Relaxed surfaces of BiSe3Sb (P21/m)

Miller indices refer to the conventional cell with roughly a = 11.9 Å, b = 4.1 Å, c = 11.6 Å, beta = 90.3°. A slab's termination, or an adsorbate's site, needn't be the most stable one. Unless it was free, the lattice is the bulk crystal's, which may come from another functional.

A (100) slab (4 Bi, 4 Sb and 12 Se atoms), relaxed in r2SCAN+rVV10 with the first 6 atoms held:
20
Lattice="4.0536 0 0 0 11.5507 0 0 0 25.6257" pbc="T T F"
Se 1.013 6.497 11.212
Sb 1.013 11.181 11.477
Se 3.04 9.387 12.231
Se 1.013 3.585 13.122
Bi 3.04 5.411 13.916
Se 3.04 0.651 14.181
Se 1.013 2.292 7.206
Sb 3.04 0.616 8.031
Se 3.04 5.253 8.073
Se 1.013 10.085 9.119
Sb 1.013 4.053 9.32
Sb 3.04 7.903 10.054
Se 3.04 1.559 10.413
Se 1.013 7.493 15.066
Bi 1.013 2.064 15.47
Bi 3.04 9.873 16.194
Se 3.04 4.284 16.392
Bi 1.013 6.434 17.512
Se 1.013 11.208 17.498
Se 3.04 8.118 18.47

A (301) slab (12 Bi, 12 Sb and 36 Se atoms), relaxed in r2SCAN+rVV10 with the first 30 atoms held:
60
Lattice="4.0536 0 0 0 36.6296 0 0 0 28.5488" pbc="T T F"
Se 3.04 23.009 11.563
Bi 3.04 7.032 11.993
Sb 1.013 20.83 11.979
Se 3.04 18.888 12.1
Bi 1.013 3.327 12.364
Bi 3.04 14.579 12.383
Se 1.013 35.647 12.647
Bi 1.013 10.874 12.754
Sb 3.04 33.705 12.768
Se 1.013 31.526 13.184
Sb 3.04 29.061 13.328
Se 3.04 4.79 13.715
Se 1.013 7.909 13.681
Se 1.013 27.401 13.988
Se 1.013 16.087 14.184
Se 3.04 12.726 14.365
Se 3.04 1.411 14.56
Se 1.013 24.023 14.834
Se 3.04 20.903 14.868
Sb 1.013 36.381 15.221
Se 3.04 33.916 15.365
Bi 3.04 17.939 15.795
Sb 1.013 31.737 15.781
Se 3.04 29.795 15.902
Bi 1.013 14.234 16.166
Bi 3.04 25.486 16.185
Se 1.013 9.925 16.449
Sb 3.04 7.982 16.57
Bi 1.013 21.781 16.556
Se 1.013 5.804 16.986
Se 1.013 1.581 7.445
Bi 3.04 3.158 8.663
Se 1.013 24.773 8.81
Sb 3.04 22.848 9.01
Se 3.04 34.438 9.183
Se 1.013 20.657 9.393
Sb 3.04 18.131 9.596
Bi 1.013 36.239 9.574
Se 1.013 16.435 9.952
Se 1.013 5.007 10.253
Se 3.04 27.294 10.698
Se 3.04 1.648 10.857
Se 3.04 9.942 11.077
Se 1.013 13.102 11.06
Sb 1.013 25.645 11.343
Sb 3.04 3.167 17.206
Se 3.04 15.71 17.488
Se 1.013 18.871 17.472
Se 1.013 27.165 17.692
Se 1.013 1.519 17.851
Se 3.04 23.806 18.296
Se 3.04 12.377 18.596
Sb 1.013 10.682 18.952
Bi 3.04 29.203 18.975
Se 3.04 8.156 19.156
Se 1.013 31.004 19.366
Sb 1.013 5.964 19.538
Se 3.04 4.039 19.739
Bi 1.013 25.655 19.886
Se 3.04 27.231 21.104

A (201) slab (8 Bi, 8 Sb and 24 Se atoms), relaxed in r2SCAN+rVV10 with the first 18 atoms held:
40
Lattice="4.0536 0 0 0 26.002 0 0 0 24.8592" pbc="T T F"
Se 3.04 3.153 10.47
Bi 3.04 13.031 10.584
Se 3.04 25.689 10.812
Se 1.013 6.243 10.892
Se 3.04 17.335 10.934
Se 3.04 21.49 11.005
Sb 1.013 19.274 11.098
Sb 1.013 23.95 11.223
Se 3.04 10.908 12.273
Se 1.013 14.259 12.586
Sb 3.04 1.217 13.636
Sb 3.04 5.893 13.761
Se 1.013 3.677 13.854
Se 1.013 7.832 13.925
Se 3.04 18.924 13.967
Se 1.013 25.48 14.047
Bi 1.013 12.136 14.275
Se 1.013 22.015 14.39
Se 1.013 4.314 7.235
Sb 3.04 16.954 8.346
Sb 3.04 21.675 8.441
Se 3.04 8.683 8.465
Se 1.013 15.224 8.459
Se 1.013 19.472 8.504
Se 1.013 23.598 8.563
Bi 1.013 2.26 8.836
Bi 3.04 5.774 9.014
Se 1.013 11.813 9.007
Bi 1.013 9.334 10.276
Bi 3.04 15.833 14.583
Bi 1.013 19.393 15.845
Se 3.04 13.354 15.852
Bi 3.04 22.907 16.023
Se 3.04 1.569 16.296
Sb 1.013 3.492 16.418
Se 3.04 5.695 16.355
Se 3.04 9.943 16.4
Se 1.013 16.484 16.394
Sb 1.013 8.213 16.513
Se 3.04 20.853 17.625

A (20-1) slab (8 Bi, 8 Sb and 24 Se atoms), relaxed in r2SCAN+rVV10:
40
Lattice="4.0536 0 0 0 26.1153 0 0 0 24.882" pbc="T T F"
Se 3.04 23.922 7.56
Bi 1.013 11.58 8.12
Se 3.04 13.4 8.18
Se 3.04 9.001 8.324
Se 3.04 4.706 8.42
Bi 1.013 6.693 8.369
Se 1.013 19.713 8.738
Sb 3.04 25.911 9.074
Se 3.04 16.668 9.161
Sb 1.013 22.582 9.346
Sb 3.04 19.021 10.422
Sb 1.013 15.455 10.652
Se 1.013 25.106 10.684
Se 1.013 2.517 10.769
Se 1.013 11.292 10.81
Se 1.013 6.929 11.033
Bi 3.04 9.259 11.024
Se 3.04 22.113 11.129
Bi 3.04 4.336 11.211
Se 1.013 17.472 12.297
Se 3.04 14.267 12.585
Bi 1.013 1.288 13.671
Se 1.013 9.626 13.753
Se 3.04 24.809 13.849
Bi 1.013 22.48 13.858
Se 3.04 3.107 14.113
Se 3.04 20.446 14.072
Se 3.04 6.632 14.198
Sb 3.04 16.284 14.23
Sb 1.013 12.718 14.46
Sb 3.04 9.156 15.536
Se 1.013 15.071 15.721
Sb 1.013 5.827 15.808
Se 3.04 12.025 16.144
Se 1.013 0.917 16.462
Bi 3.04 25.046 16.513
Se 1.013 22.737 16.558
Se 1.013 18.339 16.702
Bi 3.04 20.159 16.762
Se 1.013 7.817 17.322
